Relaxed surfaces of Pt5ScSi (P4/mmm)

Miller indices refer to the conventional cell with roughly a = 3.9 Å, c = 7.0 Å. A slab's termination, or an adsorbate's site, needn't be the most stable one. Unless it was free, the lattice is the bulk crystal's, which may come from another functional.

A (001) slab (20 Pt, 4 Sc and 4 Si atoms), relaxed in PBEsol:
28
Lattice="5.5607 0 0 0 5.5607 0 0 0 28.8486" pbc="T T F"
Si 0 0 7.868
Pt 1.452 1.452 8.935
Pt 4.109 1.452 8.935
Pt 1.452 4.109 8.935
Pt 4.109 4.109 8.935
Pt 0 0 10.902
Sc 2.78 0 10.941
Sc 0 2.78 10.941
Pt 2.78 2.78 10.958
Pt 1.384 1.384 12.966
Pt 4.176 1.384 12.966
Pt 1.384 4.176 12.966
Pt 4.176 4.176 12.966
Si 0 0 14.444
Si 2.78 2.78 14.405
Pt 1.396 1.396 15.882
Pt 4.165 1.396 15.882
Pt 1.396 4.165 15.882
Pt 4.165 4.165 15.882
Pt 0 0 17.891
Sc 2.78 0 17.908
Sc 0 2.78 17.908
Pt 2.78 2.78 17.946
Pt 1.329 1.329 19.913
Pt 4.232 1.329 19.913
Pt 1.329 4.232 19.913
Pt 4.232 4.232 19.913
Si 2.78 2.78 20.98

A (001) slab (10 Pt, 2 Sc and 2 Si atoms), relaxed in PBEsol with the first 7 atoms held:
14
Lattice="3.932 0 0 0 3.932 0 0 0 27.3901" pbc="T T F"
Pt 0 0 10.937
Sc 1.966 1.966 10.937
Pt 1.966 0 12.966
Pt 0 1.966 12.966
Si 0 0 14.424
Pt 1.966 0 15.883
Pt 0 1.966 15.883
Si 0 0 7.599
Pt 1.966 0 8.89
Pt 0 1.966 8.89
Pt 0 0 17.922
Sc 1.966 1.966 17.922
Pt 1.966 0 19.821
Pt 0 1.966 19.821

A (112) slab (25 Pt, 5 Sc and 5 Si atoms), relaxed in PBEsol:
35
Lattice="5.5607 0 0 0 8.9198 0 0 0 23.9512" pbc="T T F"
Pt 1.34 2.994 7.495
Pt 4.221 2.994 7.495
Pt 0 5.389 7.604
Sc 2.78 5.433 7.644
Si 2.78 0.962 7.662
Pt 1.382 7.875 7.827
Pt 4.179 7.875 7.827
Pt 1.389 1.228 9.635
Pt 4.171 1.228 9.635
Sc 0 3.707 9.78
Pt 2.78 3.689 9.784
Si 0 8.16 9.79
Pt 1.396 6.153 9.996
Pt 4.165 6.153 9.996
Pt 1.389 8.459 11.803
Pt 4.172 8.459 11.803
Pt 0 1.987 11.976
Sc 2.78 1.987 11.976
Si 2.78 6.446 11.976
Pt 1.389 4.434 12.148
Pt 4.172 4.434 12.148
Pt 1.396 6.74 13.956
Pt 4.165 6.74 13.956
Sc 0 0.266 14.171
Pt 2.78 0.285 14.167
Si 0 4.733 14.162
Pt 1.389 2.745 14.316
Pt 4.171 2.745 14.316
Pt 1.382 5.018 16.124
Pt 4.179 5.018 16.124
Si 2.78 3.011 16.289
Pt 0 7.504 16.347
Sc 2.78 7.46 16.308
Pt 1.34 0.98 16.456
Pt 4.221 0.98 16.456

A (113) slab (60 Pt, 12 Sc and 12 Si atoms), relaxed in PBEsol:
84
Lattice="5.5607 0 0 0 21.7453 0 0 0 25.6008" pbc="T T F"
Si 0 2.738 7.742
Pt 1.482 4.506 7.651
Pt 4.079 4.506 7.651
Pt 1.374 15.23 7.847
Pt 4.187 15.23 7.847
Sc 0 6.734 8.348
Pt 2.78 6.756 8.294
Pt 0 17.481 8.362
Sc 2.78 17.507 8.455
Pt 1.4 9.048 9.03
Pt 4.161 9.048 9.03
Pt 1.372 19.79 9.065
Pt 4.189 19.79 9.065
Si 2.78 21.722 9.243
Si 0 11.014 9.251
Pt 1.424 1.993 9.406
Pt 4.137 1.993 9.406
Pt 1.425 12.97 9.439
Pt 4.135 12.97 9.439
Pt 0 4.438 10.047
Sc 2.78 4.483 10.049
Sc 0 15.337 10.153
Pt 2.78 15.301 10.164
Pt 1.385 6.839 10.768
Pt 4.175 6.839 10.768
Pt 1.391 17.693 10.885
Pt 4.17 17.693 10.885
Si 2.78 8.855 10.992
Si 0 19.707 11.076
Pt 1.396 10.862 11.243
Pt 4.165 10.862 11.243
Pt 1.39 21.698 11.265
Pt 4.171 21.698 11.265
Sc 0 2.32 11.882
Pt 2.78 2.319 11.865
Pt 0 13.189 11.898
Sc 2.78 13.194 11.903
Pt 1.389 4.686 12.509
Pt 4.171 4.686 12.509
Pt 1.39 15.554 12.603
Pt 4.17 15.554 12.603
Si 0 6.712 12.742
Si 2.78 17.581 12.859
Pt 1.39 8.74 12.998
Pt 4.171 8.74 12.998
Pt 1.391 19.608 13.091
Pt 4.17 19.608 13.091
Pt 0 0.23 13.736
Sc 2.78 0.229 13.719
Sc 0 11.099 13.698
Pt 2.78 11.105 13.703
Pt 1.39 2.595 14.335
Pt 4.17 2.595 14.335
Pt 1.385 13.431 14.358
Pt 4.176 13.431 14.358
Si 2.78 4.587 14.525
Si 0 15.439 14.609
Pt 1.389 6.601 14.716
Pt 4.171 6.601 14.716
Pt 1.395 17.455 14.833
Pt 4.166 17.455 14.833
Pt 0 8.992 15.437
Sc 2.78 8.957 15.448
Sc 0 19.81 15.551
Pt 2.78 19.856 15.554
Pt 1.357 0.555 16.195
Pt 4.204 0.555 16.195
Pt 1.355 11.324 16.162
Pt 4.206 11.324 16.162
Si 2.78 13.28 16.35
Si 0 2.572 16.358
Pt 1.408 4.503 16.536
Pt 4.152 4.503 16.536
Pt 1.381 15.246 16.571
Pt 4.18 15.246 16.571
Sc 0 6.787 17.146
Pt 2.78 6.813 17.239
Pt 0 17.538 17.307
Sc 2.78 17.56 17.253
Pt 1.406 9.064 17.754
Pt 4.155 9.064 17.754
Si 2.78 21.556 17.858
Pt 1.299 19.788 17.95
Pt 4.262 19.788 17.95

A (111) slab (40 Pt, 8 Sc and 8 Si atoms), relaxed in PBEsol:
56
Lattice="5.5607 0 0 0 15.0162 0 0 0 25.2307" pbc="T T F"
Si 0 3.022 7.775
Pt 1.434 1.259 8.196
Pt 4.126 1.259 8.196
Pt 1.425 8.896 8.401
Pt 4.136 8.896 8.401
Sc 0 13.911 8.725
Pt 2.78 13.878 8.733
Pt 0 6.547 8.765
Sc 2.78 6.568 8.807
Pt 1.403 4.183 9.215
Pt 4.158 4.183 9.215
Pt 1.456 11.578 9.265
Pt 4.105 11.578 9.265
Si 2.78 2.242 9.967
Si 0 9.798 10.095
Pt 1.393 0.318 10.755
Pt 4.168 0.318 10.755
Pt 1.391 7.864 10.885
Pt 4.169 7.864 10.885
Sc 0 5.472 11.299
Pt 2.78 5.463 11.33
Pt 0 12.92 11.268
Sc 2.78 12.929 11.282
Pt 1.398 3.051 11.814
Pt 4.162 3.051 11.814
Pt 1.391 10.563 11.929
Pt 4.17 10.563 11.929
Si 0 1.178 12.536
Si 2.78 8.69 12.695
Pt 1.39 14.321 13.302
Pt 4.171 14.321 13.302
Pt 1.382 6.817 13.417
Pt 4.179 6.817 13.417
Pt 0 4.405 13.9
Sc 2.78 4.396 13.931
Sc 0 11.955 13.949
Pt 2.78 11.964 13.963
Pt 1.389 2.004 14.346
Pt 4.172 2.004 14.346
Pt 1.387 9.55 14.476
Pt 4.173 9.55 14.476
Si 2.78 0.07 15.136
Si 0 7.626 15.264
Pt 1.377 5.685 16.016
Pt 4.183 5.685 16.016
Pt 1.325 13.307 15.965
Pt 4.236 13.307 15.965
Sc 0 3.301 16.424
Pt 2.78 3.321 16.466
Pt 0 11.006 16.498
Sc 2.78 10.973 16.506
Pt 1.355 0.972 16.83
Pt 4.205 0.972 16.83
Pt 1.346 8.61 17.034
Pt 4.215 8.61 17.034
Si 2.78 6.847 17.456
